Relaxed structures: MgBr2 on SnS

In the stack, the two sheets are strained by up to about 3% to share a cell.

The stack (Br16Mg8S12Sn12), relaxed in r2SCAN+rVV10:
48
Lattice="7.791 0 0 3.8955 13.1438 0 0 0 23.7663" pbc="T T F"
Sn 1.948 1.973 6.997
Sn 5.843 1.973 6.997
Sn 1.947 6.353 6.997
Sn 5.843 6.353 6.997
Sn 5.843 10.735 6.997
Sn 9.738 10.735 6.997
S 3.894 0.217 7.421
S 7.789 0.217 7.421
S 3.896 4.597 7.415
S 7.792 4.597 7.415
S 3.896 8.978 7.421
S 7.792 8.978 7.421
S 1.948 2.403 9.538
S 5.844 2.403 9.538
S 5.841 6.788 9.538
S 9.737 6.788 9.538
S 5.843 11.168 9.538
S 9.738 11.168 9.538
Sn 3.894 4.166 9.952
Sn 7.789 4.166 9.952
Sn 3.896 8.546 9.963
Sn 7.792 8.546 9.963
Sn 3.896 12.928 9.964
Sn 7.791 12.928 9.964
Br 2.257 1.265 13.752
Br 6.152 1.265 13.752
Br 4.207 4.551 13.764
Br 8.103 4.551 13.764
Br 6.152 7.835 13.753
Br 10.047 7.835 13.753
Br 4.205 11.121 13.752
Br 8.101 11.121 13.752
Mg 0.311 0.174 15.258
Mg 4.207 0.174 15.258
Mg 2.259 3.458 15.261
Mg 6.154 3.458 15.261
Mg 4.207 6.745 15.261
Mg 8.102 6.745 15.261
Mg 6.154 10.032 15.259
Mg 10.05 10.032 15.259
Br 4.206 2.361 16.762
Br 8.101 2.361 16.762
Br 2.258 5.648 16.762
Br 6.154 5.648 16.762
Br 4.206 8.933 16.762
Br 8.101 8.933 16.762
Br 6.153 12.219 16.762
Br 10.049 12.219 16.762
